Relaxed structures from a DFT study of interstitial O at the coincidence interface of tetragonal MoSi2(110) with TiN(001)

They can include metastable forms and reference structures, such as a clean host or a free molecule. Learned potentials proposed many of the starting structures, and made any amorphous part.

A slab (Mo36N48OSi72Ti48), relaxed in r2SCAN with the first 42 atoms held:
205
Lattice="9.0347 0 0 -2.2909 11.755 0 0 0 33.37" pbc="T T F"
N 0.235 2.967 12.846
N 6.382 5.885 12.843
N 3.549 8.816 12.843
N 0.661 11.734 12.846
Ti 1.741 4.432 12.917
N 0.354 5.9 12.868
N 3.402 5.889 12.88
Ti 1.939 7.334 12.92
Ti -1.043 7.367 12.92
N 0.542 8.801 12.868
N 6.528 8.812 12.88
Ti -0.845 10.269 12.917
Ti 4.832 4.366 12.992
Ti 7.868 4.489 12.969
Ti 2.062 10.212 12.969
Ti 5.098 10.335 12.992
Ti 4.453 1.366 13.128
Ti 7.769 1.58 13.128
N 3.169 2.985 13.073
N 6.285 2.974 13.062
N -2.274 11.716 13.073
N 3.646 11.727 13.062
Ti 4.965 7.35 13.192
Ti 1.593 1.473 13.319
Si 2.808 0.728 15.532
Si 0.379 2.218 15.532
Mo 2.753 3.388 15.46
Mo 7.155 3.435 15.546
Si 0.463 4.778 15.491
Si 2.681 6.053 15.543
Si 7.25 8.648 15.543
Si 0.433 9.923 15.491
Mo -1.858 11.313 15.46
Mo 2.775 11.266 15.546
Si 4.943 4.86 15.604
Si 7.207 6.079 15.554
Si 2.724 8.622 15.554
Si 4.988 9.841 15.604
Si 7.232 0.849 15.675
Si 4.99 2.097 15.675
Mo 0.448 7.35 15.706
Mo 4.965 7.35 15.801
N 1.593 1.473 6.526
N 1.776 4.408 6.538
N 4.787 4.405 6.546
N 7.796 4.406 6.53
N -1.058 7.349 6.526
N 1.954 7.352 6.526
N 4.965 7.35 6.494
N -0.88 10.293 6.538
N 2.135 10.295 6.53
N 5.144 10.296 6.546
N 4.609 1.474 6.563
N 7.612 1.472 6.563
Ti 3.01 0.012 6.715
Ti 6.024 0.009 6.737
Ti 9.03 0.007 6.733
Ti 0.177 2.934 6.715
Ti 3.191 2.939 6.733
Ti 6.198 2.937 6.737
Ti 0.357 5.873 6.689
Ti 3.376 5.879 6.695
Ti 6.378 5.875 6.691
Ti 0.539 8.828 6.689
Ti 3.553 8.826 6.691
Ti 6.555 8.822 6.695
N -0.002 0.009 8.731
N 3.007 0.005 8.704
N 6.019 0.007 8.74
Ti 1.594 1.473 8.709
N 0.179 2.941 8.704
N 3.189 2.937 8.731
N 6.203 2.939 8.74
Ti 1.784 4.413 8.734
Ti 4.787 4.408 8.745
Ti 7.793 4.406 8.713
N 0.358 5.878 8.665
N 3.377 5.879 8.685
N 6.379 5.879 8.68
Ti 1.952 7.344 8.713
Ti -1.057 7.357 8.713
Ti 4.965 7.351 8.668
N 0.538 8.823 8.665
N 3.552 8.822 8.68
N 6.554 8.822 8.685
Ti -0.888 10.287 8.734
Ti 2.138 10.296 8.713
Ti 5.143 10.293 8.745
Ti 4.612 1.475 8.762
Ti 7.61 1.471 8.762
Ti 0.01 0.03 10.844
Ti 3.003 0.033 10.815
Ti 0.184 2.913 10.815
Ti 3.177 2.916 10.844
Ti 0.354 5.874 10.782
Ti 3.424 5.909 10.82
Ti 6.372 5.891 10.813
N 1.954 7.344 10.835
N -1.058 7.357 10.835
N 4.965 7.35 10.835
Ti 0.542 8.827 10.782
Ti 3.558 8.81 10.813
Ti 6.507 8.792 10.821
Ti 5.998 0.01 10.877
N 1.593 1.473 10.877
N 4.605 1.479 10.937
N 7.617 1.467 10.937
Ti 6.224 2.936 10.877
N 1.788 4.415 10.852
N 4.79 4.394 10.89
N 7.801 4.409 10.863
N -0.892 10.287 10.852
N 2.129 10.291 10.863
N 5.141 10.307 10.889
Si 6.106 0.144 17.829
Si 1.581 0.164 17.77
Mo 3.839 1.459 17.798
Mo 8.381 1.486 17.798
Si 1.604 2.782 17.77
Si 6.115 2.802 17.829
Si -0.693 4.096 17.779
Si 3.815 4.073 17.778
Mo 1.576 5.361 17.829
Si -0.676 6.699 17.823
Si 1.571 8.003 17.823
Mo -0.681 9.341 17.829
Si 1.587 10.605 17.779
Si 6.114 10.628 17.78
Mo 6.101 5.363 17.861
Si 3.818 6.7 17.87
Si 6.112 8.002 17.87
Mo 3.829 9.338 17.861
Si 2.729 0.821 20.085
Si 7.253 0.829 20.086
Si 0.455 2.126 20.082
Si 4.965 2.116 20.086
Mo 2.716 3.421 20.072
Mo 7.238 3.421 20.08
Si 0.46 4.739 20.077
Si 4.975 4.741 20.082
Si 2.69 6.033 20.092
Si 7.217 6.04 20.093
Mo 0.447 7.354 20.09
Mo 4.965 7.352 20.103
Si 2.713 8.663 20.095
Si 7.238 8.67 20.092
Si 0.434 9.963 20.079
Si 4.954 9.961 20.084
Mo -1.822 11.28 20.075
Mo 2.691 11.279 20.08
Si 6.101 0.161 22.346
Mo 3.851 1.468 22.345
Mo 8.367 1.472 22.345
Si 1.594 2.785 22.345
Si 6.11 2.785 22.348
Si -0.685 4.081 22.349
Si 3.831 4.079 22.342
Mo 1.575 5.394 22.337
Mo 6.101 5.385 22.338
Si 3.845 6.7 22.348
Mo -0.683 9.316 22.346
Mo 3.829 9.32 22.35
Si 1.58 10.625 22.348
Si 1.587 0.167 22.351
Si -0.672 6.702 22.352
Si 1.569 8 22.354
Si 6.089 8 22.352
Si 6.095 10.622 22.352
Si 2.73 0.842 24.641
Si 7.261 0.832 24.608
Si 0.432 2.12 24.633
Si 4.949 2.128 24.637
Mo 2.704 3.443 24.574
Mo 7.226 3.433 24.596
Si 0.466 4.748 24.631
Si 4.987 4.75 24.619
Si 2.695 6.033 24.619
Si 7.216 6.037 24.631
Mo 4.978 7.336 24.569
Mo 0.453 7.352 24.598
Si 2.731 8.651 24.637
Si 7.244 8.667 24.635
Si 4.952 9.94 24.641
Si 0.419 9.95 24.61
Mo -1.823 11.272 24.602
Mo 2.696 11.265 24.633
Si 6.129 0.197 26.85
Mo 3.808 1.536 26.785
Mo 8.334 1.472 26.793
Si 1.589 2.8 26.837
Si 3.828 4.093 26.834
Mo 1.595 5.384 26.771
Mo 6.093 5.412 26.773
Si 3.859 6.709 26.829
Si 6.069 7.997 26.832
Mo -0.669 9.323 26.795
Mo 3.85 9.277 26.789
Si 1.54 10.599 26.848
Si 1.551 0.178 26.894
Si 6.106 2.811 26.883
Si -0.717 4.077 26.876
Si -0.631 6.719 26.884
Si 1.556 7.987 26.885
Si 6.114 10.625 26.893
O 2.82 11.052 28.009

A slab (Mo36N48OSi72Ti48), relaxed in r2SCAN with the first 42 atoms held:
205
Lattice="9.0347 0 0 -2.2909 11.755 0 0 0 33.37" pbc="T T F"
N 0.235 2.967 12.846
N 6.382 5.885 12.843
N 3.549 8.816 12.843
N 0.661 11.734 12.846
Ti 1.741 4.432 12.917
N 0.354 5.9 12.868
N 3.402 5.889 12.88
Ti 1.939 7.334 12.92
Ti -1.043 7.367 12.92
N 0.542 8.801 12.868
N 6.528 8.812 12.88
Ti -0.845 10.269 12.917
Ti 4.832 4.366 12.992
Ti 7.868 4.489 12.969
Ti 2.062 10.212 12.969
Ti 5.098 10.335 12.992
Ti 4.453 1.366 13.128
Ti 7.769 1.58 13.128
N 3.169 2.985 13.073
N 6.285 2.974 13.062
N -2.274 11.716 13.073
N 3.646 11.727 13.062
Ti 4.965 7.35 13.192
Ti 1.593 1.473 13.319
Si 2.808 0.728 15.532
Si 0.379 2.218 15.532
Mo 2.753 3.388 15.46
Mo 7.155 3.435 15.546
Si 0.463 4.778 15.491
Si 2.681 6.053 15.543
Si 7.25 8.648 15.543
Si 0.433 9.923 15.491
Mo -1.858 11.313 15.46
Mo 2.775 11.266 15.546
Si 4.943 4.86 15.604
Si 7.207 6.079 15.554
Si 2.724 8.622 15.554
Si 4.988 9.841 15.604
Si 7.232 0.849 15.675
Si 4.99 2.097 15.675
Mo 0.448 7.35 15.706
Mo 4.965 7.35 15.801
N 1.593 1.473 6.526
N 1.776 4.408 6.538
N 4.787 4.405 6.546
N 7.796 4.406 6.53
N -1.058 7.349 6.526
N 1.954 7.352 6.526
N 4.965 7.35 6.494
N -0.88 10.293 6.538
N 2.135 10.295 6.53
N 5.143 10.296 6.546
N 4.609 1.474 6.563
N 7.612 1.472 6.563
Ti 3.01 0.012 6.715
Ti 6.024 0.009 6.737
Ti 9.03 0.007 6.733
Ti 0.177 2.934 6.715
Ti 3.191 2.939 6.733
Ti 6.197 2.937 6.737
Ti 0.357 5.873 6.689
Ti 3.375 5.879 6.695
Ti 6.377 5.875 6.691
Ti 0.539 8.828 6.689
Ti 3.553 8.826 6.691
Ti 6.555 8.822 6.695
N -0.002 0.009 8.731
N 3.007 0.005 8.704
N 6.019 0.007 8.74
Ti 1.593 1.473 8.709
N 0.179 2.941 8.704
N 3.188 2.937 8.731
N 6.202 2.939 8.74
Ti 1.784 4.413 8.734
Ti 4.787 4.408 8.745
Ti 7.793 4.405 8.713
N 0.357 5.878 8.665
N 3.376 5.879 8.685
N 6.379 5.879 8.68
Ti 1.952 7.344 8.713
Ti -1.057 7.357 8.713
Ti 4.965 7.351 8.668
N 0.538 8.823 8.665
N 3.551 8.822 8.68
N 6.554 8.821 8.685
Ti -0.888 10.288 8.734
Ti 2.138 10.296 8.713
Ti 5.143 10.293 8.745
Ti 4.612 1.475 8.762
Ti 7.609 1.471 8.762
Ti 0.01 0.03 10.844
Ti 3.003 0.033 10.815
Ti 0.184 2.913 10.815
Ti 3.177 2.916 10.844
Ti 0.354 5.874 10.782
Ti 3.423 5.909 10.82
Ti 6.372 5.891 10.813
N 1.954 7.344 10.835
N -1.058 7.357 10.835
N 4.965 7.35 10.835
Ti 0.542 8.827 10.782
Ti 3.558 8.809 10.813
Ti 6.507 8.792 10.821
Ti 5.998 0.01 10.877
N 1.593 1.473 10.877
N 4.605 1.479 10.937
N 7.617 1.467 10.937
Ti 6.223 2.936 10.877
N 1.788 4.415 10.852
N 4.79 4.394 10.89
N 7.801 4.409 10.863
N -0.892 10.287 10.852
N 2.129 10.291 10.863
N 5.14 10.307 10.889
Si 6.107 0.144 17.829
Si 1.582 0.163 17.77
Mo 3.841 1.458 17.798
Mo 8.382 1.487 17.798
Si 1.605 2.783 17.769
Si 6.116 2.802 17.829
Si -0.691 4.096 17.779
Si 3.817 4.073 17.778
Mo 1.577 5.362 17.83
Si -0.675 6.699 17.823
Si 1.572 8.002 17.823
Mo -0.681 9.339 17.83
Si 1.588 10.605 17.778
Si 6.115 10.628 17.779
Mo 6.102 5.362 17.861
Si 3.819 6.7 17.871
Si 6.113 8.001 17.87
Mo 3.83 9.338 17.861
Si 2.73 0.821 20.082
Si 7.257 0.829 20.084
Si 0.457 2.125 20.084
Si 4.967 2.116 20.084
Mo 2.718 3.421 20.071
Mo 7.24 3.422 20.082
Si 0.463 4.739 20.078
Si 4.977 4.741 20.083
Si 2.693 6.032 20.093
Si 7.217 6.039 20.094
Mo 0.448 7.351 20.092
Mo 4.967 7.351 20.104
Si 2.715 8.662 20.094
Si 7.238 8.668 20.094
Si 0.434 9.961 20.078
Si 4.957 9.96 20.083
Mo -1.821 11.278 20.073
Mo 2.693 11.277 20.082
Si 1.59 0.162 22.343
Si 6.107 0.164 22.343
Mo 3.849 1.474 22.339
Mo 8.375 1.466 22.344
Si 1.599 2.783 22.344
Si 6.115 2.784 22.344
Si -0.68 4.079 22.346
Si 3.835 4.078 22.344
Mo 1.584 5.388 22.341
Mo 6.096 5.394 22.348
Si -0.67 6.699 22.349
Si 1.569 7.998 22.349
Mo -0.686 9.315 22.348
Mo 3.835 9.31 22.349
Si 1.578 10.622 22.345
Si 3.845 6.701 22.353
Si 6.085 7.999 22.362
Si 6.099 10.623 22.353
Si 2.736 0.828 24.637
Si 7.254 0.843 24.628
Si 0.448 2.123 24.629
Si 4.962 2.119 24.621
Mo 2.718 3.432 24.587
Mo 7.235 3.431 24.579
Si 0.474 4.743 24.624
Si 4.988 4.74 24.63
Si 2.7 6.035 24.639
Si 7.218 6.02 24.63
Mo 0.451 7.348 24.581
Mo 4.975 7.359 24.622
Si 2.715 8.666 24.622
Si 7.251 8.661 24.636
Si 0.432 9.954 24.623
Si 4.932 9.96 24.635
Mo -1.828 11.26 24.619
Mo 2.696 11.271 24.579
Mo 3.861 1.467 26.769
Mo 8.382 1.503 26.784
Mo 1.577 5.396 26.772
Mo 6.09 5.36 26.786
Si 6.167 7.788 26.825
Si 1.555 8.01 26.835
Mo -0.649 9.287 26.788
Mo 3.797 9.332 26.787
Si 1.592 10.609 26.835
Si 6.016 10.83 26.825
Si 1.577 0.164 26.93
Si 6.058 0.168 26.88
Si 1.639 2.784 26.878
Si 6.143 2.762 26.858
Si -0.706 4.1 26.86
Si 3.798 4.078 26.88
Si -0.62 6.695 26.881
Si 3.86 6.7 26.931
O 6.09 9.309 27.698

A slab (Mo36N48OSi72Ti48), relaxed in r2SCAN with the first 42 atoms held:
205
Lattice="9.0347 0 0 -2.2909 11.755 0 0 0 33.37" pbc="T T F"
N 0.235 2.967 12.846
N 6.382 5.885 12.843
N 3.549 8.816 12.843
N 0.661 11.734 12.846
Ti 1.741 4.432 12.917
N 0.354 5.9 12.868
N 3.402 5.889 12.88
Ti 1.939 7.334 12.92
Ti -1.043 7.367 12.92
N 0.542 8.801 12.868
N 6.528 8.812 12.88
Ti -0.845 10.269 12.917
Ti 4.832 4.366 12.992
Ti 7.868 4.489 12.969
Ti 2.062 10.212 12.969
Ti 5.098 10.335 12.992
Ti 4.453 1.366 13.128
Ti 7.769 1.58 13.128
N 3.169 2.985 13.073
N 6.285 2.974 13.062
N -2.274 11.716 13.073
N 3.646 11.727 13.062
Ti 4.965 7.35 13.192
Ti 1.593 1.473 13.319
Si 2.808 0.728 15.532
Si 0.379 2.218 15.532
Mo 2.753 3.388 15.46
Mo 7.155 3.435 15.546
Si 0.463 4.778 15.491
Si 2.681 6.053 15.543
Si 7.25 8.648 15.543
Si 0.433 9.923 15.491
Mo -1.858 11.313 15.46
Mo 2.775 11.266 15.546
Si 4.943 4.86 15.604
Si 7.207 6.079 15.554
Si 2.724 8.622 15.554
Si 4.988 9.841 15.604
Si 7.232 0.849 15.675
Si 4.99 2.097 15.675
Mo 0.448 7.35 15.706
Mo 4.965 7.35 15.801
N 1.593 1.473 6.526
N 1.776 4.408 6.538
N 4.787 4.405 6.546
N 7.796 4.406 6.53
N -1.058 7.349 6.527
N 1.954 7.352 6.527
N 4.965 7.351 6.494
N -0.88 10.293 6.538
N 2.135 10.295 6.53
N 5.143 10.296 6.546
N 4.609 1.474 6.563
N 7.612 1.472 6.563
Ti 3.01 0.012 6.715
Ti 6.024 0.009 6.737
Ti 9.03 0.007 6.733
Ti 0.177 2.934 6.715
Ti 3.191 2.939 6.733
Ti 6.197 2.937 6.737
Ti 0.357 5.873 6.689
Ti 3.376 5.879 6.695
Ti 6.377 5.875 6.691
Ti 0.539 8.828 6.689
Ti 3.553 8.826 6.691
Ti 6.555 8.822 6.695
N -0.002 0.009 8.731
N 3.007 0.005 8.704
N 6.019 0.007 8.74
Ti 1.593 1.473 8.709
N 0.179 2.941 8.704
N 3.188 2.937 8.731
N 6.202 2.939 8.74
Ti 1.784 4.413 8.734
Ti 4.787 4.408 8.745
Ti 7.793 4.405 8.713
N 0.357 5.878 8.665
N 3.376 5.879 8.685
N 6.379 5.879 8.68
Ti 1.952 7.344 8.713
Ti -1.057 7.357 8.713
Ti 4.965 7.351 8.668
N 0.538 8.823 8.665
N 3.551 8.822 8.68
N 6.554 8.822 8.685
Ti -0.888 10.288 8.734
Ti 2.138 10.296 8.713
Ti 5.143 10.293 8.745
Ti 4.612 1.475 8.762
Ti 7.609 1.471 8.762
Ti 0.01 0.03 10.844
Ti 3.002 0.033 10.815
Ti 0.184 2.913 10.815
Ti 3.177 2.916 10.844
Ti 0.354 5.874 10.782
Ti 3.423 5.909 10.82
Ti 6.372 5.891 10.813
N 1.954 7.344 10.835
N -1.059 7.357 10.835
N 4.965 7.351 10.835
Ti 0.542 8.827 10.782
Ti 3.558 8.81 10.813
Ti 6.507 8.792 10.821
Ti 5.998 0.01 10.877
N 1.593 1.473 10.877
N 4.605 1.479 10.937
N 7.617 1.467 10.937
Ti 6.224 2.936 10.877
N 1.788 4.415 10.852
N 4.79 4.394 10.89
N 7.801 4.41 10.863
N -0.892 10.287 10.852
N 2.129 10.292 10.863
N 5.14 10.307 10.889
Si 6.107 0.145 17.829
Si 1.582 0.165 17.77
Mo 3.84 1.46 17.798
Mo 8.382 1.487 17.798
Si 1.605 2.783 17.772
Si 6.115 2.802 17.831
Si -0.692 4.096 17.782
Si 3.816 4.073 17.781
Mo 1.576 5.361 17.83
Si -0.676 6.697 17.824
Si 1.571 8.002 17.823
Mo -0.681 9.34 17.827
Si 1.588 10.606 17.778
Si 6.115 10.629 17.777
Mo 6.101 5.362 17.861
Si 3.818 6.698 17.87
Si 6.112 8 17.87
Mo 3.829 9.339 17.858
Si 2.731 0.824 20.085
Si 7.255 0.833 20.086
Si 0.457 2.127 20.089
Si 4.968 2.119 20.089
Mo 2.717 3.422 20.077
Mo 7.239 3.422 20.085
Si 0.462 4.738 20.083
Si 4.975 4.74 20.086
Si 2.692 6.031 20.096
Si 7.216 6.037 20.098
Mo 0.449 7.35 20.087
Mo 4.966 7.349 20.1
Si 2.715 8.661 20.089
Si 7.24 8.669 20.089
Si 0.435 9.964 20.073
Si 4.956 9.961 20.078
Mo -1.821 11.282 20.069
Mo 2.692 11.28 20.077
Si 1.588 0.165 22.339
Si 6.105 0.165 22.344
Mo 3.85 1.475 22.342
Mo 8.366 1.477 22.348
Mo 1.582 5.386 22.348
Mo 6.102 5.387 22.349
Si -0.667 6.701 22.346
Si 1.574 8.001 22.341
Si 6.09 8.001 22.344
Mo -0.682 9.313 22.332
Mo 3.836 9.313 22.331
Si 1.577 10.621 22.34
Si 6.095 10.623 22.337
Si 1.599 2.784 22.364
Si 6.112 2.788 22.364
Si -0.686 4.079 22.36
Si 3.836 4.08 22.359
Si 3.848 6.7 22.356
Si 2.725 0.816 24.61
Si 7.244 0.827 24.631
Si 0.433 2.115 24.64
Mo 2.718 3.434 24.609
Mo 7.218 3.438 24.628
Si 0.467 4.745 24.65
Si 2.698 6.035 24.633
Si 7.23 6.046 24.605
Mo 0.464 7.355 24.574
Mo 4.977 7.357 24.579
Si 2.725 8.663 24.616
Si 7.25 8.673 24.616
Si 0.43 9.954 24.623
Si 4.947 9.957 24.611
Mo -1.824 11.266 24.575
Mo 2.695 11.258 24.575
Si 4.951 2.122 24.662
Si 4.983 4.76 24.671
Mo 3.801 1.401 26.756
Mo 8.328 1.473 26.793
Mo 1.595 5.373 26.789
Mo 6.121 5.495 26.796
Si -0.663 6.72 26.812
Si 6.095 8.013 26.828
Mo -0.674 9.302 26.78
Mo 3.855 9.299 26.762
Si 6.118 10.623 26.844
Si 1.518 0.14 26.868
Si 6.054 0.104 26.873
Si 6.113 2.614 26.944
Si 1.563 2.769 26.884
Si -0.681 4.051 26.91
Si 3.859 6.711 26.851
Si 1.572 7.976 26.857
Si 1.621 10.58 26.855
Si 3.716 3.974 27.024
O 5.309 3.881 27.893

A slab (Mo36N48OSi72Ti48), relaxed in r2SCAN with the first 42 atoms held:
205
Lattice="9.0347 0 0 -2.2909 11.755 0 0 0 33.37" pbc="T T F"
N 0.235 2.967 12.846
N 6.382 5.885 12.843
N 3.549 8.816 12.843
N 0.661 11.734 12.846
Ti 1.741 4.432 12.917
N 0.354 5.9 12.868
N 3.402 5.889 12.88
Ti 1.939 7.334 12.92
Ti -1.043 7.367 12.92
N 0.542 8.801 12.868
N 6.528 8.812 12.88
Ti -0.845 10.269 12.917
Ti 4.832 4.366 12.992
Ti 7.868 4.489 12.969
Ti 2.062 10.212 12.969
Ti 5.098 10.335 12.992
Ti 4.453 1.366 13.128
Ti 7.769 1.58 13.128
N 3.169 2.985 13.073
N 6.285 2.974 13.062
N -2.274 11.716 13.073
N 3.646 11.727 13.062
Ti 4.965 7.35 13.192
Ti 1.593 1.473 13.319
Si 2.808 0.728 15.532
Si 0.379 2.218 15.532
Mo 2.753 3.388 15.46
Mo 7.155 3.435 15.546
Si 0.463 4.778 15.491
Si 2.681 6.053 15.543
Si 7.25 8.648 15.543
Si 0.433 9.923 15.491
Mo -1.858 11.313 15.46
Mo 2.775 11.266 15.546
Si 4.943 4.86 15.604
Si 7.207 6.079 15.554
Si 2.724 8.622 15.554
Si 4.988 9.841 15.604
Si 7.232 0.849 15.675
Si 4.99 2.097 15.675
Mo 0.448 7.35 15.706
Mo 4.965 7.35 15.801
O 6.574 8.848 4.383
Ti 6.563 8.827 6.017
N 1.594 1.471 6.534
N 1.774 4.405 6.542
N 7.796 4.409 6.536
N 1.951 7.348 6.534
N 4.952 7.338 6.522
N 2.141 10.298 6.537
N 4.613 1.477 6.567
N 7.614 1.469 6.569
N 4.789 4.409 6.552
N -1.052 7.343 6.567
N -0.862 10.307 6.562
N 5.142 10.299 6.586
Ti 3.02 0.021 6.71
Ti 6.022 0.013 6.729
Ti 0.18 2.935 6.713
Ti 3.194 2.94 6.734
Ti 6.199 2.938 6.736
Ti 0.359 5.87 6.683
Ti 3.362 5.868 6.691
Ti 6.378 5.885 6.685
Ti 0.534 8.83 6.684
Ti 3.567 8.829 6.686
Ti 6.74 11.75 6.726
N 0.001 0.007 8.723
N 6.028 0 8.729
Ti 1.597 1.47 8.708
N 0.177 2.937 8.702
N 3.19 2.937 8.73
N 6.207 2.945 8.738
Ti 1.782 4.407 8.735
Ti 4.785 4.415 8.742
Ti 7.803 4.415 8.713
N 0.35 5.887 8.657
N 3.382 5.887 8.678
N 6.378 5.881 8.674
Ti 1.948 7.336 8.708
Ti -1.091 7.388 8.697
Ti 5.009 7.392 8.66
N 0.539 8.825 8.659
N 3.552 8.821 8.673
N 6.555 8.824 8.723
Ti -0.933 10.244 8.723
Ti 2.147 10.306 8.71
Ti 5.173 10.263 8.73
N 0.713 11.754 8.697
Ti 4.617 1.482 8.765
Ti 7.602 1.463 8.758
Ti 0.006 0.022 10.831
Ti 3.007 0.037 10.812
Ti 0.184 2.91 10.813
Ti 3.176 2.916 10.836
Ti 0.356 5.872 10.783
Ti 3.421 5.908 10.816
Ti 6.375 5.899 10.806
N 1.954 7.345 10.834
N -1.06 7.358 10.832
N 4.969 7.352 10.836
Ti 0.538 8.827 10.769
Ti 3.564 8.81 10.803
N -0.896 10.284 10.849
Ti 5.998 0.01 10.877
N 1.593 1.471 10.875
N 4.605 1.479 10.938
N 7.617 1.466 10.934
Ti 6.225 2.938 10.87
N 1.787 4.415 10.852
N 4.791 4.395 10.889
N 7.802 4.41 10.862
Ti 6.505 8.79 10.873
N 2.129 10.291 10.861
N 5.144 10.305 10.888
Si 6.106 0.144 17.829
Si 1.582 0.163 17.77
Mo 3.84 1.459 17.797
Mo 8.381 1.487 17.797
Si 1.605 2.782 17.77
Si 6.115 2.802 17.829
Si -0.692 4.096 17.779
Si 3.816 4.073 17.779
Mo 1.577 5.361 17.829
Si -0.676 6.699 17.824
Si 1.571 8.002 17.823
Mo -0.682 9.34 17.828
Si 1.587 10.605 17.78
Si 6.114 10.627 17.779
Mo 6.102 5.362 17.86
Si 3.818 6.7 17.87
Si 6.112 8.001 17.87
Mo 3.828 9.338 17.86
Si 2.73 0.821 20.084
Si 7.254 0.829 20.085
Si 0.456 2.125 20.084
Si 4.966 2.116 20.085
Mo 2.716 3.421 20.071
Mo 7.239 3.422 20.08
Si 0.461 4.739 20.078
Si 4.975 4.741 20.083
Si 2.692 6.032 20.094
Si 7.217 6.039 20.095
Mo 0.447 7.351 20.09
Mo 4.965 7.35 20.102
Si 2.713 8.662 20.095
Si 7.238 8.668 20.094
Si 0.434 9.962 20.078
Si 4.954 9.96 20.083
Mo -1.822 11.279 20.071
Mo 2.691 11.278 20.08
Si 1.589 0.163 22.346
Si 6.107 0.163 22.346
Mo 3.85 1.473 22.34
Mo 8.37 1.473 22.34
Si 1.597 2.783 22.346
Si 6.113 2.783 22.346
Si -0.682 4.08 22.348
Si 3.834 4.078 22.346
Mo 1.58 5.389 22.343
Mo 6.098 5.388 22.344
Mo -0.685 9.312 22.343
Mo 3.831 9.312 22.344
Si 1.577 10.621 22.348
Si 6.096 10.623 22.346
Si -0.673 6.701 22.353
Si 3.844 6.7 22.355
Si 1.567 8 22.353
Si 6.086 8.001 22.355
Si 2.74 0.829 24.63
Si 7.258 0.829 24.63
Si 0.445 2.117 24.63
Si 4.962 2.117 24.631
Mo 2.715 3.432 24.588
Mo 7.233 3.432 24.589
Si 0.47 4.747 24.633
Si 4.987 4.747 24.632
Si 2.692 6.034 24.633
Si 7.21 6.035 24.632
Mo 0.447 7.351 24.591
Mo 4.965 7.351 24.591
Si 2.719 8.666 24.632
Si 7.237 8.667 24.633
Si 0.424 9.954 24.633
Si 4.942 9.955 24.632
Mo -1.821 11.269 24.588
Mo 2.696 11.269 24.588
Mo 3.851 1.473 26.781
Mo 8.369 1.473 26.781
Mo 1.581 5.391 26.784
Mo 6.098 5.391 26.783
Mo -0.687 9.31 26.784
Mo 3.83 9.311 26.782
Si 1.565 0.157 26.866
Si 6.083 0.157 26.866
Si 1.62 2.789 26.866
Si 6.138 2.789 26.866
Si -0.706 4.074 26.867
Si 3.812 4.074 26.867
Si -0.65 6.709 26.868
Si 3.868 6.709 26.868
Si 1.544 7.993 26.867
Si 6.061 7.993 26.868
Si 1.6 10.627 26.867
Si 6.117 10.627 26.867
